Relaxed structures from a DFT study of Ti on Al's site paired with one Al vacancy in Al2Ti (Cmmm)

They can include metastable forms and reference structures, such as a clean host or a free molecule. Learned potentials proposed many of the starting structures, and made any amorphous part.

A periodic cell (Al62Ti33), relaxed in r2SCAN:
95
Lattice="-7.8275 0 7.9828 -7.8275 0 -7.9828 7.8275 -12.0748 0" pbc="T T T"
Al -0.008 -12.07 -5.993
Al -1.957 -10.003 -5.993
Al -3.916 -8.124 -5.987
Al -1.957 -6.045 -5.986
Al -3.932 -3.948 -5.992
Al -5.871 -2.084 -5.988
Al 1.955 -12.067 -3.997
Ti -3.91 -10.181 -3.99
Ti -0.005 -10.181 -3.991
Ti -5.878 -7.934 -3.993
Ti -1.957 -7.925 -3.999
Al -3.92 -6.031 -3.999
Ti -5.886 -4.148 -3.984
Ti -1.957 -4.107 -4.025
Ti -7.827 -1.894 -3.999
Ti -3.939 -1.914 -3.99
Al -9.785 -0.001 -3.997
Al -3.904 -12.071 -1.996
Al -0.011 -12.071 -1.996
Al -5.879 -9.999 -1.997
Al -1.957 -9.993 -2
Al 1.964 -9.999 -1.997
Al -7.828 -8.115 -1.99
Al -3.914 -8.12 -2.005
Al -0.001 -8.12 -2.005
Al -9.785 -6.025 -1.986
Al -5.857 -6.036 -1.999
Al -1.957 -6.019 -2.012
Al 1.943 -6.036 -1.999
Al -7.827 -3.957 -2.003
Al -3.885 -3.93 -1.991
Al -0.03 -3.931 -1.991
Al -9.785 -2.086 -1.99
Al -5.858 -2.07 -1.997
Al -3.892 -0.015 -1.997
Al -5.876 -12.063 0.002
Al 1.961 -12.063 0.002
Ti -7.836 -10.18 -0.005
Ti -3.911 -10.17 -0.011
Ti -0.003 -10.17 -0.011
Ti 3.922 -10.18 -0.005
Ti -9.785 -7.923 0.009
Ti -5.864 -7.934 -0.002
Ti -1.957 -7.93 -0.013
Ti 1.95 -7.934 -0.003
Al -7.816 -6.035 0.006
Al -3.907 -6.036 -0.013
Al -0.008 -6.036 -0.013
Al 3.902 -6.035 0.006
Ti -9.785 -4.13 0.026
Ti -5.851 -4.147 -0.013
Ti -1.957 -4.133 -0.004
Ti 1.936 -4.147 -0.013
Ti -11.767 -1.899 -0.012
Ti -7.803 -1.899 -0.012
Ti -3.943 -1.905 0.005
Ti 0.028 -1.905 0.005
Al -9.785 -0.02 0.021
Al -1.957 -0.04 -0.025
Al 3.921 -12.07 1.99
Al -5.867 -9.996 1.995
Al -1.957 -10.008 1.999
Al 1.952 -9.996 1.995
Al -7.826 -8.124 1.995
Al -3.909 -8.121 1.993
Al -0.006 -8.122 1.993
Al -5.868 -6.035 1.994
Al -1.957 -6.038 1.99
Al 1.953 -6.035 1.994
Al -3.911 -3.954 1.993
Al -0.004 -3.954 1.993
Al -7.81 -3.948 1.991
Ti -9.785 -2.066 2.019
Al -5.871 -2.084 1.995
Al -1.957 -2.078 1.966
Al -11.728 -0.003 1.999
Al -7.841 -0.003 1.999
Al 1.958 -12.067 3.986
Ti -3.908 -10.171 4.003
Ti -0.007 -10.171 4.003
Ti -5.864 -7.934 3.99
Ti -1.957 -7.926 3.996
Al -7.822 -6.031 3.984
Al -3.912 -6.038 3.995
Al -0.003 -6.038 3.995
Ti -5.856 -4.148 3.998
Ti -1.957 -4.141 3.981
Ti -7.804 -1.914 3.992
Ti -3.915 -1.894 3.984
Al -9.785 -0.059 3.989
Al -1.957 -9.991 5.988
Al -3.914 -8.115 5.992
Al -3.915 -3.957 5.98
Al -5.884 -2.07 5.985
Al -7.85 -0.015 5.986

A periodic cell (Al62Ti33), relaxed in r2SCAN:
95
Lattice="-7.8275 0 7.9828 -7.8275 0 -7.9828 7.8275 -12.0748 0" pbc="T T T"
Al -3.925 -6.036 -7.971
Al -0.007 -12.071 -5.989
Al -1.958 -9.992 -5.989
Al -3.918 -8.113 -5.984
Al -1.959 -6.048 -5.988
Al -3.933 -3.957 -5.965
Al -5.877 -2.088 -5.989
Ti -3.912 -10.183 -3.991
Ti -0.003 -10.181 -3.987
Ti -5.87 -7.93 -3.992
Ti -1.966 -7.919 -3.999
Al -3.928 -5.989 -3.987
Ti -5.927 -4.141 -3.998
Ti -1.925 -4.124 -4.035
Ti -7.83 -1.899 -3.993
Ti -3.941 -1.927 -3.98
Al -9.782 -0.001 -3.991
Al -5.874 0.001 -3.991
Al -5.871 -9.992 -1.997
Al -1.958 -9.992 -2
Al 1.955 -9.988 -1.998
Al -7.82 -8.107 -1.99
Al -3.914 -8.118 -2.006
Al -0.009 -8.107 -2.006
Al -9.787 -6.031 -1.984
Al -5.853 -6.019 -2
Al -1.974 -6.005 -2.013
Al 1.958 -6.045 -1.998
Al -7.817 -3.967 -1.998
Al -0.012 -3.966 -1.998
Al -9.785 -2.089 -1.988
Al -5.846 -2.104 -1.994
Al -1.986 -2.119 -2.006
Al -11.733 -0.003 -1.994
Al -7.824 -0.006 -1.993
Al -3.906 -0.01 -2.001
Al -5.878 -12.07 0.003
Al 1.965 -12.072 -0.002
Ti -7.829 -10.18 -0.007
Ti -3.915 -10.172 -0.01
Ti -0.001 -10.169 -0.013
Ti 3.915 -10.181 -0.009
Ti -9.787 -7.926 0.008
Ti -5.857 -7.932 -0.004
Ti -1.966 -7.927 -0.015
Ti 1.952 -7.933 -0.001
Al -7.815 -6.038 0.006
Al -3.908 -5.998 -0.029
Al -0.006 -6.043 -0.009
Ti 1.934 -4.152 -0.006
Ti -9.781 -4.133 0.029
Ti -5.871 -4.14 -0.006
Ti -1.932 -4.132 0.003
Ti -11.761 -1.903 -0.002
Ti -7.807 -1.903 -0.009
Ti -3.91 -1.908 -0.001
Ti -0.006 -1.897 -0.003
Al -9.784 -0.021 0.023
Al -1.96 -0.004 -0.008
Al 3.92 -12.072 1.991
Al -5.867 -9.995 1.995
Al -1.958 -9.998 1.995
Al 1.953 -9.994 1.993
Al -7.825 -8.123 1.993
Al -3.909 -8.111 1.989
Al -0.007 -8.12 1.993
Al -5.863 -6.037 1.988
Al -1.961 -6.042 1.988
Al 1.953 -6.038 1.996
Al -7.807 -3.952 1.99
Al -3.907 -3.96 1.968
Al -0.008 -3.962 1.991
Ti -9.787 -2.077 2.006
Al -5.868 -2.087 1.993
Al -1.955 -2.082 1.993
Al -11.734 -0.008 2.001
Al -7.838 -0.006 1.995
Al 1.961 -12.068 3.986
Ti -3.917 -10.168 4.003
Ti 0.002 -10.167 4.001
Ti -5.86 -7.934 3.986
Ti -1.96 -7.929 3.999
Al -7.815 -6.041 3.977
Al -3.909 -6.039 3.992
Al -0.007 -6.045 3.994
Ti -5.853 -4.152 3.993
Ti -1.954 -4.145 3.985
Ti -7.804 -1.901 4.002
Ti -3.91 -1.899 3.982
Al -9.788 -0.022 3.976
Al -1.957 -9.989 5.986
Al -3.914 -8.115 5.993
Al -3.914 -3.96 5.984
Al -5.869 -2.078 5.987
Al -7.848 -0.004 5.983
